Relaxed structures: Pnma TiSi(001) on F-43m BN(110)

2 cells of TiSi(001) on 5 of BN(110), with [010] along [001]; the film is strained by −0.4% and −1.8% in the plane and +0.5% along its normal. The learned potential PET-MAD placed the film on the substrate, for up to three pairs of terminations. DFT then relaxed up to 6 Å on each side of the interface, with the rest of the substrate held and the rest of the film rigid, and the same atoms of each slab alone.

The strained slab of Pnma TiSi(001) alone (20 Si and 20 Ti atoms), relaxed in r2SCAN+rVV10:
40
Lattice="0 3.6106 0 -12.7653 0 0 0 0 25.6" pbc="T T F"
Si -10.791 0.772 7.212
Si -4.409 0.772 7.212
Ti -9.116 2.577 7.313
Ti -2.733 2.577 7.313
Si -7.534 0.772 8.18
Si -1.151 0.772 8.18
Ti -12.067 2.577 8.441
Ti -5.684 2.577 8.441
Ti -9.876 0.772 9.7
Ti -3.493 0.772 9.701
Si -8.078 2.577 9.732
Si -1.695 2.577 9.732
Si -11.278 2.577 10.845
Si -4.895 2.577 10.845
Ti -6.69 0.772 10.867
Ti -0.308 0.772 10.867
Ti -8.906 2.577 12.179
Ti -2.523 2.577 12.179
Si -10.702 0.771 12.267
Si -4.32 0.771 12.267
Si -7.511 0.771 13.332
Si -1.128 0.771 13.332
Ti -12.104 2.582 13.409
Ti -5.721 2.582 13.409
Ti -9.869 0.772 14.696
Ti -3.486 0.772 14.696
Si -8.085 2.577 14.749
Si -1.702 2.577 14.749
Si -11.261 2.579 15.835
Si -4.878 2.579 15.835
Ti -6.673 0.771 15.877
Ti -0.29 0.771 15.877
Ti -8.889 2.578 17.16
Ti -2.506 2.578 17.16
Si -10.685 0.775 17.392
Si -4.302 0.775 17.392
Ti -12.287 2.58 18.24
Ti -5.904 2.58 18.24
Si -7.588 0.775 18.342
Si -1.205 0.775 18.342
